Relaxed structures: P21/c Bi2O3(10-1) on Cmc21 Cs2S3(010)

1 cell of Bi2O3(10-1) on 1 of Cs2S3(010), with [101] along [100]; the film is strained by +2.3% and −0.9% in the plane and −0.5% along its normal. The learned potential PET-MAD placed the film on the substrate, for up to three pairs of terminations. DFT then relaxed up to 6 Å on each side of the interface, with the rest of the substrate held and the rest of the film rigid, and the same atoms of each slab alone.

The interface (28 Bi, 16 Cs, 42 O and 24 S atoms), relaxed in r2SCAN+rVV10:
110
Lattice="7.6703 0 0 0 7.9851 0 0 0 53.76" pbc="T T F"
Cs 7.667 0.148 6.847
Cs 3.835 5.561 7.037
S 2.157 2.639 7.767
S 5.506 2.642 7.779
S 3.83 1.474 8.19
S 7.662 5.481 9.119
S 1.686 6.635 9.557
S 5.971 6.634 9.563
Cs 0.005 1.77 10.342
Cs 3.834 3.892 10.673
Cs 3.835 7.94 12.165
Cs 0 5.717 12.538
S 1.674 2.646 13.253
S 5.996 2.646 13.253
S 0 1.493 13.703
S 3.835 5.485 14.625
S 2.161 6.638 15.075
S 5.509 6.638 15.075
Cs 3.835 1.725 15.79
Cs 0 3.948 16.163
Cs 0 7.94 17.642
Cs 3.835 5.717 18.014
S 2.161 2.646 18.729
S 5.509 2.646 18.729
S 3.835 1.493 19.18
S 0 5.485 20.101
S 1.674 6.638 20.552
S 5.996 6.638 20.552
Cs 0 1.725 21.267
Cs 3.835 3.948 21.639
Cs 3.859 7.956 23.125
Cs 7.6 5.671 23.473
S 1.758 2.64 24.201
S 6.063 2.619 24.258
S 0.09 1.472 24.655
S 3.942 5.393 25.584
S 2.221 6.519 25.823
S 5.5 6.698 26.047
Cs 3.956 1.994 26.916
Cs 0.234 3.904 27.212
Bi 0.861 7.948 28.236
O 6.316 0.706 28.295
Bi 5.259 6.953 28.859
O 3.163 7.813 28.988
O 0.017 6.228 29.082
O 4.101 2.643 30.024
O 0.817 0.933 30.115
Bi 6.404 2.009 30.332
O 5.342 0.156 30.773
O 1.23 4.055 30.846
Bi 3.525 4.58 30.773
Bi 3.033 0.776 30.911
Bi 0.233 5.83 31.343
O 5.727 4.804 31.563
O 2.4 6.685 31.82
O 6.639 1.98 32.528
O 3.309 3.926 32.771
Bi 1.357 2.826 32.991
O 0.211 4.578 33.439
Bi 6.115 7.971 33.432
O 3.897 0.577 33.534
Bi 5.656 4.008 33.554
Bi 2.716 6.85 34.001
O 0.761 7.902 34.24
O 5.122 5.966 34.47
O 1.621 2.719 35.193
O 5.982 0.793 35.419
Bi 4.023 1.833 35.66
O 2.856 0.119 36.128
Bi 1.079 4.685 36.102
Bi 0.63 0.698 36.237
O 6.518 4.113 36.215
Bi 5.353 5.827 36.682
O 3.391 4.78 36.922
O 0.084 6.71 37.144
O 4.25 1.971 37.872
O 0.945 3.902 38.101
Bi 6.654 2.858 38.334
Bi 3.716 0.004 38.783
O 5.487 4.571 38.807
O 1.483 0.576 38.886
Bi 3.253 3.994 38.915
Bi 0.313 6.85 39.355
O 6.029 7.902 39.595
O 2.719 5.966 39.825
O 6.888 2.719 40.547
O 3.58 0.793 40.773
Bi 1.62 1.833 41.015
O 0.439 0.127 41.499
O 4.152 4.129 41.544
Bi 6.366 4.689 41.454
Bi 5.896 0.702 41.586
Bi 2.98 5.84 42.038
O 1.041 4.719 42.209
O 5.415 6.697 42.564
O 1.944 2.017 43.189
O 6.283 3.885 43.449
Bi 4.147 2.858 43.652
O 3.104 4.625 44.108
Bi 1.366 7.946 44.138
Bi 0.829 4.102 44.227
O 6.651 0.6 44.365
O 0.195 6.077 44.833
Bi 5.656 6.612 44.751
O 3.523 7.766 44.959
O 4.442 2.446 45.855
O 1.218 0.973 46.013
Bi 6.737 1.658 46.193
Bi 3.503 0.793 46.764
O 5.638 0.045 46.893

The slab of Cmc21 Cs2S3(010) alone (16 Cs and 24 S atoms), relaxed in r2SCAN+rVV10:
40
Lattice="7.6703 0 0 0 7.9851 0 0 0 33.6" pbc="T T F"
Cs 7.667 0.148 6.748
Cs 3.835 5.561 6.938
S 2.157 2.639 7.667
S 5.506 2.642 7.68
S 3.83 1.474 8.091
S 7.662 5.481 9.02
S 1.686 6.635 9.458
S 5.971 6.634 9.464
Cs 0.005 1.77 10.243
Cs 3.834 3.892 10.574
Cs 3.835 7.94 12.066
Cs 0 5.717 12.438
S 1.674 2.646 13.153
S 5.996 2.646 13.153
S 0 1.493 13.604
S 3.835 5.485 14.525
S 2.161 6.638 14.976
S 5.509 6.638 14.976
Cs 3.835 1.725 15.691
Cs 0 3.948 16.063
Cs 0 7.94 17.542
Cs 3.835 5.717 17.915
S 2.161 2.646 18.63
S 5.509 2.646 18.63
S 3.835 1.493 19.08
S 0 5.485 20.002
S 1.674 6.638 20.452
S 5.996 6.638 20.452
Cs 0 1.725 21.167
Cs 3.835 3.948 21.54
Cs 3.835 7.872 23.039
Cs 0.002 5.761 23.369
S 1.688 2.632 24.133
S 5.981 2.633 24.131
S 7.669 1.471 24.569
S 3.836 5.464 25.515
S 2.16 6.633 25.947
S 5.511 6.635 25.943
Cs 3.837 1.566 26.643
Cs 7.669 4.109 26.811

The strained slab of P21/c Bi2O3(10-1) alone (28 Bi and 42 O atoms), relaxed in r2SCAN+rVV10:
70
Lattice="7.6703 0 0 0 7.9851 0 0 0 32" pbc="T T F"
O 6.364 0.657 6.648
Bi 0.839 7.907 6.747
Bi 5.27 7.034 7.351
O 3.146 7.751 7.498
O 7.61 6.25 7.664
O 0.827 0.943 8.54
O 4.154 2.623 8.701
Bi 6.366 2.092 8.77
O 5.371 0.109 9.172
Bi 3.507 4.593 9.296
Bi 2.986 0.758 9.382
O 1.24 4.067 9.414
Bi 0.207 5.841 9.857
O 5.738 4.816 10.068
O 2.416 6.68 10.323
O 6.602 1.987 10.941
O 3.289 3.987 11.31
Bi 1.373 2.849 11.486
Bi 6.12 0.009 11.926
O 3.911 0.588 12.023
O 0.195 4.561 11.982
Bi 5.666 4.011 12.06
Bi 2.73 6.861 12.498
O 0.775 7.913 12.738
O 5.136 5.977 12.968
O 1.634 2.73 13.691
O 5.996 0.804 13.916
Bi 4.037 1.844 14.158
O 2.87 0.13 14.626
Bi 1.093 4.696 14.6
Bi 0.643 0.709 14.735
O 6.531 4.124 14.712
Bi 5.366 5.838 15.18
O 3.405 4.791 15.419
O 0.097 6.721 15.641
O 4.263 1.982 16.369
O 0.958 3.913 16.599
Bi 6.667 2.869 16.832
Bi 3.729 0.015 17.281
O 5.501 4.582 17.305
O 1.497 0.587 17.384
Bi 3.266 4.005 17.412
Bi 0.327 6.861 17.853
O 6.042 7.913 18.092
O 2.733 5.977 18.322
O 6.902 2.73 19.045
O 3.593 0.804 19.27
Bi 1.634 1.844 19.512
O 0.452 0.138 19.997
O 4.166 4.14 20.041
Bi 6.38 4.7 19.951
Bi 5.91 0.713 20.083
Bi 2.994 5.851 20.535
O 1.054 4.73 20.706
O 5.428 6.708 21.062
O 1.957 2.028 21.687
O 6.296 3.896 21.946
Bi 4.161 2.869 22.15
O 3.118 4.636 22.606
Bi 1.379 7.957 22.635
Bi 0.843 4.113 22.725
O 6.664 0.611 22.862
Bi 5.67 6.623 23.249
O 0.208 6.088 23.33
O 3.537 7.777 23.457
O 4.455 2.457 24.352
O 1.231 0.984 24.511
Bi 6.75 1.669 24.691
Bi 3.517 0.804 25.262
O 5.652 0.056 25.39
